Relaxed structures: amorphous La41Zr39Sr20 oxide

A learned potential made each cell by melting and quenching, and DFT then relaxed it at 0 K.

A cell of the glass, with its volume free (La16O62Sr8Zr15), relaxed in r2SCAN+rVV10:
101
Lattice="11.5863 0 0 0 11.5863 0 0 0 11.5863" pbc="T T T"
Zr 0.807 4.313 0.085
O 10.344 4.376 0.1
O 7.615 3.889 0.275
O 2.636 0.313 0.383
Zr 3.261 2.34 0.671
O 3.968 6.763 0.713
O 9.518 7.065 0.813
O 3.408 9.419 0.914
O 1.179 6.13 0.968
O 0.042 9.001 0.954
Sr 9.309 2.312 1.096
O 5.202 2.748 1.194
La 7.383 11.027 1.374
O 11.175 0.501 1.533
O 1.538 3.425 1.846
La 5.332 8.227 1.928
Zr 3.225 11.01 2.095
O 9.192 9.911 2.336
La 3.125 5.349 2.448
O 5.207 11.141 2.365
La 11.176 6.707 2.534
Zr 11.116 10.301 2.558
O 3.202 1.49 2.666
O 7.73 1.375 2.932
O 6.678 6.38 2.954
La 0.814 1.675 3.306
O 1.625 10.611 3.253
O 3.588 7.442 3.375
La 5.463 1.828 3.485
Sr 8.419 8.009 3.625
O 10.378 2.86 3.849
O 4.675 4.301 4.041
La 7.581 4.702 4.011
O 1.222 5.632 4.042
O 9.695 5.779 4.03
O 11.173 8.709 4.036
O 6.311 8.996 4.023
O 10.775 11.476 4.416
Sr 1.978 8.374 4.875
La 8.91 1.4 5.023
Sr 5.297 6.939 4.99
O 5.192 0.529 5.438
La 11.218 4.504 5.4
O 1.588 1.872 5.566
O 7.043 2.849 5.653
O 8.681 9.104 5.738
La 3.26 3.937 5.797
Zr 10.507 9.839 5.763
O 7.421 6.054 5.972
La 6.414 9.987 6.136
O 4.172 8.888 6.438
O 1.022 10.38 6.541
Sr 3.28 11.379 6.729
O 7.7 0.28 6.781
Zr 0.291 0.985 6.896
O 10.538 2.524 6.856
O 4.301 5.954 6.976
O 1.532 4.657 7.073
Zr 6.067 1.486 7.18
O 10.841 8.405 7.18
O 10.253 11.333 7.185
O 4.477 2.818 7.299
O 1.733 7.615 7.322
O 10.595 5.565 7.494
La 8.84 7.224 7.464
Sr 6.422 4.57 7.695
Zr 3.72 7.609 7.949
O 5.231 11.478 8.113
Zr 0.791 6.045 8.342
O 7.338 9.125 8.329
Zr 0.709 9.297 8.334
O 1.435 0.953 8.47
O 7.135 2.213 8.837
La 10.028 3.516 9.003
Sr 2.841 3.203 9.124
La 8.575 11.57 9.109
O 2.564 9.385 9.212
O 8.356 5.02 9.276
O 5.173 7.584 9.405
O 2.83 6.347 9.524
O 0.585 4.529 9.64
O 11.068 10.125 9.75
O 0.164 7.626 9.757
O 5.423 4.282 9.86
O 8.843 7.427 9.921
O 10.1 1.474 10.125
Zr 6.987 8.437 10.187
Sr 4.31 10.909 10.311
O 4.358 1.787 10.529
Zr 4.589 5.877 10.636
La 0.487 0.427 10.818
Zr 6.239 2.618 10.88
O 8.604 9.826 10.923
O 1.441 2.464 11.016
Zr 10.183 8.561 11.007
Zr 8.43 5.624 11.232
O 7.429 1 11.301
O 6.623 6.652 11.329
La 2.071 8 11.37
O 3.167 4.362 11.486
O 6.036 9.594 11.503

A cell of the glass, with its volume free (La16O62Sr8Zr15), relaxed in r2SCAN+rVV10:
101
Lattice="11.5799 0 0 0 11.5799 0 0 0 11.5799" pbc="T T T"
O 2.103 7.215 0
La 1.711 9.588 0.196
O 10.724 5.664 0.321
O 9.826 1.581 0.361
O 5.468 6.588 0.412
Zr 9.537 9.517 0.355
O 8.59 7.728 0.549
O 4.213 9.753 0.545
O 4.535 2.357 0.755
O 0.834 2.708 0.752
Zr 3.502 5.97 0.786
La 7.341 1.015 1.094
O 8.078 3.525 1.192
La 6.384 8.606 1.176
Zr 2.655 2.025 1.335
O 11.093 8.948 1.539
O 2.202 0.142 1.752
La 10.419 3.664 1.794
O 1.983 5.074 1.9
O 8.663 10.627 1.894
La 6.732 5.097 2.15
La 0.406 6.903 2.248
O 5.563 0.078 2.295
Zr 3.886 10.437 2.489
La 10.813 11.393 2.537
O 2.303 9.009 2.579
O 4.444 5.566 2.71
O 7.201 7.147 2.972
O 2.933 2.733 3.193
O 5.309 9.204 3.2
O 7.674 1.477 3.361
O 10.746 1.968 3.396
O 10.317 5.255 3.601
Zr 2.889 4.804 3.821
Sr 5.205 1.957 3.863
O 1.908 6.498 4.214
La 7.191 10.781 4.151
O 6.592 4.151 4.334
La 9.039 7.679 4.345
O 11.309 7.852 4.295
O 9.399 10.04 4.358
O 3.348 11.241 4.391
O 0.266 10.938 4.552
Sr 5.226 7.363 4.661
La 1.6 9.077 4.834
Sr 1.485 1.475 4.864
La 8.981 2.667 4.874
O 1.724 3.94 5.403
O 4.038 5.345 5.584
O 7.118 8.679 5.645
O 5.721 0.214 5.68
La 0.2 5.79 5.741
O 8.468 0.533 5.851
Zr 10.228 11.097 5.856
O 4.449 2.758 6.03
O 11.002 1.377 6.166
Zr 5.785 4.367 6.194
O 3.824 8.953 6.29
Zr 4.012 10.967 6.287
O 9.77 6.944 6.493
O 2.031 11.255 6.749
O 7.478 3.37 6.826
O 10.455 4.004 6.821
O 6.534 6.173 6.998
Zr 2.94 3.921 7.082
O 0.795 7.975 7.122
O 10.13 9.914 7.432
La 6.801 1.192 7.548
Zr 6.888 8.454 7.62
La 8.686 5.283 7.711
Zr 11.019 2.364 7.914
O 1.827 2.44 7.964
O 2.169 5.556 7.988
Zr 10.573 8.049 8.069
O 6.996 10.399 8.147
O 4.783 4.061 8.232
La 2.879 7.863 8.209
O 4.197 0.367 8.259
O 9.165 1.706 8.407
Zr 2.077 0.213 8.684
O 8.405 7.684 8.656
O 5.222 8.162 8.823
O 0.069 0.552 9.019
O 10.719 6.194 9.042
Sr 9.162 11.024 9.286
O 2.367 9.9 9.435
Sr 5.671 5.891 9.635
O 11.067 3.094 9.878
La 4.375 2.489 10.039
Sr 5.326 10.464 9.99
O 6.502 1.541 10.059
O 8.065 5.317 10.05
O 10.334 8.633 10.145
Sr 1.009 4.994 10.252
Sr 8.558 3.006 10.392
O 2.298 1.181 10.625
Zr 9.483 6.627 10.669
O 3.558 4.712 10.863
Zr 0.03 1.393 10.964
O 7.649 10.241 11.149
O 11.18 10.997 11.534

A cell of the glass, with its volume free (La16O61Sr7Zr15), relaxed in r2SCAN+rVV10:
99
Lattice="11.5103 0 0 0 11.5103 0 0 0 11.5103" pbc="T T T"
O 4.274 9.747 0.152
O 0.846 4.502 0.399
Zr 4.229 7.823 0.379
Zr 0.692 0.31 0.583
O 10.313 10.775 0.597
O 2.707 0.519 0.732
O 9.596 4.206 0.702
O 2.365 7.091 0.801
Sr 8.072 2.321 1.044
La 0.191 8.567 1.129
O 11.346 1.961 1.435
O 5.421 2.25 1.477
Sr 2.575 2.904 1.671
Sr 6.554 5.747 1.696
O 8.793 6.83 1.731
Zr 8.543 10.388 1.657
Sr 5.26 11.316 1.662
O 4.709 7.476 2.251
O 0.913 10.561 2.27
O 8.379 0.524 2.607
O 4.509 4.682 2.677
O 7.139 9.252 2.69
La 10.648 4.864 2.798
O 0.282 6.994 2.838
O 7.53 3.679 2.978
O 9.876 9.272 2.977
La 2.656 6.34 3.1
O 1.448 4.389 3.156
Zr 5.579 3.212 3.46
Zr 8.581 7.898 3.451
Sr 10.665 0.734 3.6
O 4.017 10.88 3.644
Zr 1.963 10.482 4.015
O 3.795 2.364 4.131
O 2.349 8.477 4.175
Sr 5.105 8.774 4.375
O 1.354 0.99 4.479
O 10.593 3.333 4.538
O 6.263 1.318 4.591
O 9.49 6.524 4.677
La 1.706 3.218 5.083
O 0.235 10.09 5.136
Zr 4.424 0.702 5.223
O 6.196 4.225 5.225
La 0.101 7.794 5.171
La 8.392 2.871 5.253
O 7.548 8.382 5.286
O 9.457 0.732 5.797
O 1.241 5.874 5.862
La 7.769 10.777 5.884
O 2.755 10.934 5.97
O 5.406 10.753 6.366
O 4.22 8.147 6.547
O 3.365 4.177 6.666
La 0.469 0.177 6.848
La 7.976 6.542 6.761
Zr 5.296 3.71 6.93
O 4.285 1.783 7.025
O 8.884 4.452 7.027
O 0.768 2.556 7.257
O 6.999 2.4 7.35
La 11.192 4.751 7.398
La 3.043 6.369 7.386
Zr 3.442 9.743 7.422
O 5.64 5.748 7.584
O 10.489 7.224 7.573
O 1.768 8.517 7.922
O 7.696 10.645 8.232
O 10.872 10.279 8.329
La 5.817 0.617 8.5
O 2.343 11.413 8.544
La 2.546 2.599 8.779
O 1.649 4.93 8.901
Zr 11.388 8.431 8.914
O 5.15 3.731 9.054
O 4.569 10.035 9.106
La 8.119 3.407 9.152
O 7.657 6.325 9.206
O 10.317 4.446 9.597
Zr 5.705 5.711 9.673
Sr 6.829 8.988 9.865
La 9.374 11.136 9.872
O 3.806 6.62 9.959
O 4.139 1.264 10.153
O 9.675 8.606 10.234
O 6.781 1.816 10.322
O 9.507 1.923 10.368
Zr 3.068 10.973 10.408
O 0.879 1.699 10.462
O 0.332 7.051 10.476
Zr 1.968 5.651 10.759
La 9.41 6.31 10.868
O 1.248 10.095 10.896
Zr 5.161 2.844 11.049
Zr 11.011 3.14 11.112
O 3.428 4.014 11.112
O 6.586 4.441 11.106
O 6.027 7.151 11.223
O 7.494 10.642 11.486

A cell of the glass, with its volume free (La16O62Sr8Zr15), relaxed in r2SCAN+rVV10:
101
Lattice="11.6911 0 0 0 11.6911 0 0 0 11.6911" pbc="T T T"
La 10.494 0.779 0.11
O 9.496 5.558 0.091
O 4.027 6.104 0.14
La 7.262 10.318 0.249
La 7.576 3.843 0.422
La 3.125 3.532 0.472
Sr 3.427 11.349 0.517
O 5.665 0.316 0.576
O 0.561 2.427 0.578
O 5.33 3.211 0.976
O 10.567 8.223 1.113
Zr 8.805 7.015 1.331
O 6.923 6.115 1.384
O 9.075 11.47 1.608
O 1.954 8.556 1.739
O 0.205 10.876 1.733
O 3.346 1.548 1.949
La 4.142 7.908 1.872
Zr 5.474 1.571 2.186
O 7.51 2.326 2.249
Sr 0.646 6.47 2.261
O 8.235 8.895 2.304
Zr 10.14 9.808 2.35
O 2.193 4.21 2.482
La 1.084 1.995 2.891
O 9.151 6.053 3.135
O 6.713 11.46 3.093
Zr 1.515 9.937 3.343
O 3.524 10.109 3.296
Zr 8.491 0.997 3.369
O 10.354 1.87 3.451
O 5.799 8.315 3.541
O 11.337 8.878 3.65
O 2.998 6.585 3.828
Zr 7.221 9.729 4.007
La 6.962 6.229 4.145
O 5.091 1.917 4.209
Zr 3.271 4.505 4.167
O 9.198 10.668 4.217
O 1.332 0.072 4.286
O 5.279 4.527 4.374
O 0.394 5.491 4.606
Sr 9.94 4.142 4.711
O 2.296 2.831 4.922
O 7.805 1.767 5.133
O 1.732 8.835 5.074
O 8.03 8.086 5.311
La 4.163 8.948 5.374
Zr 1.574 6.814 5.539
Sr 10.894 0.52 5.633
La 3.415 0.757 5.595
Zr 6.214 3.005 5.645
La 10.269 8.547 5.719
O 6.336 10.033 5.82
O 7.764 4.645 5.866
O 2.84 5.191 6.103
O 5.578 7.217 6.349
O 10.957 2.805 6.494
O 5.13 1.757 6.856
O 0.141 7.269 6.911
O 11.269 10.259 6.942
O 2.938 7.573 7.017
La 1.275 3.608 7.08
O 3.494 10.423 7.095
Zr 7.084 8.427 7.24
Sr 6.967 0.203 7.265
O 5.509 4.447 7.256
O 9.295 0.299 7.521
O 2.111 1.427 7.546
Zr 4.267 6.034 7.451
O 8.966 8.972 7.779
La 1.345 9.24 7.853
O 7.469 2.682 7.99
Zr 7.584 4.735 8.041
La 9.776 2.309 8.501
O 7.39 6.785 8.467
O 6.324 9.733 8.591
O 9.493 4.745 8.695
Zr 9.987 10.533 8.779
O 3.051 4.872 8.892
Sr 4.972 2.877 9.03
O 0.494 2.937 9.229
O 4.529 7.111 9.184
La 4.189 9.535 9.319
Zr 1.623 1.133 9.433
Sr 9.633 7.175 9.518
O 11.172 9.041 9.465
O 11.357 0.321 9.596
O 2.181 8.144 9.926
O 6.64 4.54 10.005
O 2.268 10.927 10.038
Zr 2.763 6.324 10.305
O 8.894 11.073 10.418
O 3.163 1.883 10.475
La 6.218 6.793 10.763
La 11.222 4.181 10.978
O 9.409 2.633 11.072
O 8.046 8.065 11.298
Sr 0.706 9.255 11.444
O 1.255 5.641 11.489
O 5.007 9.125 11.63

A cell of the glass, with its volume free (La16O62Sr8Zr15), relaxed in r2SCAN+rVV10:
101
Lattice="11.7171 0 0 0 11.7171 0 0 0 11.7171" pbc="T T T"
O 5.382 10.758 0
O 5.279 1.984 0.26
O 0.411 9.113 0.253
Sr 1.531 11.388 0.305
O 6.18 8.107 0.525
Sr 7.767 2.542 0.618
O 1.139 5.557 0.68
O 9.666 6.742 0.742
O 9.958 3.797 0.947
O 2.512 1.827 1.123
La 5.131 6.027 1.199
Zr 6.897 10.008 1.194
O 7.918 0.03 1.613
Sr 0.619 3.23 1.624
La 1.801 7.602 1.68
La 10.13 8.912 1.712
Sr 4.434 0.858 2.215
Zr 9.804 5.335 2.328
O 2.635 10.601 2.556
O 3.953 7.354 2.72
O 8.001 9.095 2.788
O 5.676 10.6 2.847
O 5.224 4.492 2.924
O 8.214 4.678 3.346
O 11.134 4.348 3.404
O 10.036 7.179 3.374
O 11.595 9.98 3.548
O 1.366 6.721 3.721
O 0.67 1.413 3.877
O 6.374 1.841 3.901
La 4.359 9.191 4
La 7.727 11.23 4.003
Zr 1.453 11.101 4.074
Sr 3.397 5.467 4.347
Zr 6.479 4.014 4.401
O 3.258 0.925 4.622
La 9.881 2.807 4.606
La 8.005 7.487 4.629
O 9.509 0.608 4.828
La 0 7.912 4.994
O 2.118 9.376 5.146
O 6.235 5.885 5.248
O 6.431 9.093 5.34
Zr 5.062 1.264 5.391
O 4.869 3.324 5.557
Zr 1.437 2.093 5.658
O 9.495 9.158 5.81
O 8.043 3.457 5.963
O 2.331 3.952 5.984
O 3.855 6.993 6.139
O 1.125 0.071 6.245
O 6.655 0.079 6.153
O 11.414 2.737 6.335
O 4.166 10.399 6.38
La 10.543 11.255 6.503
O 10.309 6.568 6.58
Zr 2.978 8.631 6.936
O 7.632 7.093 7.139
Zr 5.648 6.588 7.21
O 1.192 7.7 7.198
Zr 6.141 10.046 7.177
O 4.663 1.545 7.308
La 0.82 5.357 7.429
Zr 3.843 3.457 7.508
La 8.854 4.953 7.619
Zr 9.283 8.276 7.698
O 2.074 2.153 7.814
O 5.539 4.643 7.763
Sr 7.422 1.801 7.876
O 4.981 8.429 7.893
La 3.058 0.017 8.093
O 9.732 0.873 8.197
O 7.852 9.653 8.333
O 10.626 9.694 8.454
O 10.825 4.212 8.654
O 2.891 4.924 8.652
O 2.55 9.483 8.826
O 5.341 11.079 8.837
La 11.685 2.124 9.012
O 7.719 3.836 9.344
O 9.597 7.041 9.303
O 4.775 2.743 9.488
O 5.97 6.511 9.471
O 0.792 6.326 9.624
La 0.566 8.561 9.637
Zr 5.917 4.499 9.917
La 9.327 11.163 10.074
O 7.484 0.949 10.282
Sr 4.648 8.785 10.272
O 3.248 0.627 10.405
Zr 5.535 0.571 10.478
O 11.378 0.451 10.624
O 1.507 3.43 10.705
Zr 2.311 5.487 10.668
Sr 10.723 5.239 10.83
La 7.885 7.216 10.923
Zr 3.333 2.553 11.179
O 4.093 4.548 11.313
O 3.141 7.206 11.4
O 6.903 5.05 11.674
O 8.565 9.464 11.665

A cell of the glass, with its volume free (La16O64Sr8Zr16), relaxed in r2SCAN+rVV10:
104
Lattice="11.8537 0 0 0 11.8537 0 0 0 11.8537" pbc="T T T"
Zr 3.858 1.08 0.047
O 2.606 2.696 0.081
Zr 6.458 9.061 0.138
O 8.535 1.37 0.195
O 5.22 11.146 0.2
O 4.453 8.349 0.281
O 10.05 4.505 0.642
O 6.61 6.864 0.764
O 2.316 11.527 0.865
Sr 10.026 11.574 0.891
O 7.383 3.701 1.033
O 7.709 10.583 0.97
O 11.688 1.477 1.077
O 3.864 5.738 1.09
O 0.823 4.892 1.376
Sr 6.702 1.536 1.885
O 4.196 1.579 2.047
O 10.913 7.919 2.088
Zr 4.985 7.132 2.198
La 4.045 10.344 2.19
La 1.417 7.169 2.268
Zr 1.128 0.327 2.415
La 2.85 3.691 2.415
O 6.116 8.938 2.351
La 11.18 3.335 2.597
O 3.428 8.214 2.849
O 11.406 11.052 2.889
Zr 7.507 10.425 2.957
Sr 7.694 4.848 3.101
O 8.747 0.221 3.251
O 1.219 2.117 3.331
O 2.528 11.306 3.672
O 5.925 11.382 3.694
O 6.28 2.985 3.844
O 2.352 5.612 3.805
O 5.777 6.186 3.757
O 9.453 3.526 3.978
O 8.723 9.236 3.999
Zr 10.481 8.024 4.053
La 4.281 1.213 4.538
O 9.421 6.392 4.494
O 0.603 7.548 4.459
Zr 10.248 11.174 4.717
O 3.336 3.258 4.775
O 0.019 4.333 4.969
La 7.967 2.027 5.216
Zr 1.209 5.878 5.431
Sr 7.293 7.393 5.404
La 4.997 4.599 5.537
O 10.836 9.44 5.531
O 11.747 0.09 5.732
Zr 9.907 4.697 5.803
O 7.827 4.598 5.899
La 2.111 10.38 5.951
Sr 1.034 2.185 6.108
O 8.798 11.704 6.05
O 5.937 1.44 6.226
O 2.871 0.59 6.311
O 4.376 9.675 6.422
O 10.031 2.688 6.473
O 11.247 6.314 6.679
La 6.463 11.029 6.656
O 2.561 5.732 6.934
O 5.698 6.411 6.872
O 7.262 8.873 7.349
O 4.683 3.868 7.907
O 9.773 4.717 8.028
La 4.906 8.15 8.016
La 10.911 10.881 8.005
O 1.282 10.258 8.118
Sr 4.09 1.498 8.176
Sr 7.071 4.854 8.239
Zr 10.101 2.716 8.486
O 1.977 3.06 8.531
Zr 10.444 6.648 8.523
O 11.42 1.246 8.593
Zr 3.005 4.704 8.612
O 5.746 11.678 8.634
O 10.37 8.639 8.852
O 8.494 6.821 9.013
Zr 8.209 8.928 9.143
O 8.701 10.863 9.162
O 8.432 2.304 9.443
O 3.125 8.155 9.519
O 4.449 5.709 9.981
O 6.302 9.099 9.985
O 2.922 0.49 10.148
La 2.159 10.149 10.239
O 1.803 5.431 10.341
La 7.027 0.22 10.355
O 10.989 3.348 10.363
O 10.949 6.386 10.521
La 0.806 1.462 10.618
O 7.585 4.649 10.553
O 11.814 10.945 10.757
Zr 3.2 6.997 11.103
O 5.502 2.046 11.156
Zr 0.143 4.867 11.335
O 8.517 8.606 11.287
Zr 8.787 3.185 11.428
Sr 11.105 8.72 11.454
La 5.481 4.353 11.582
La 8.632 6.375 11.659
O 1.543 7.969 11.844
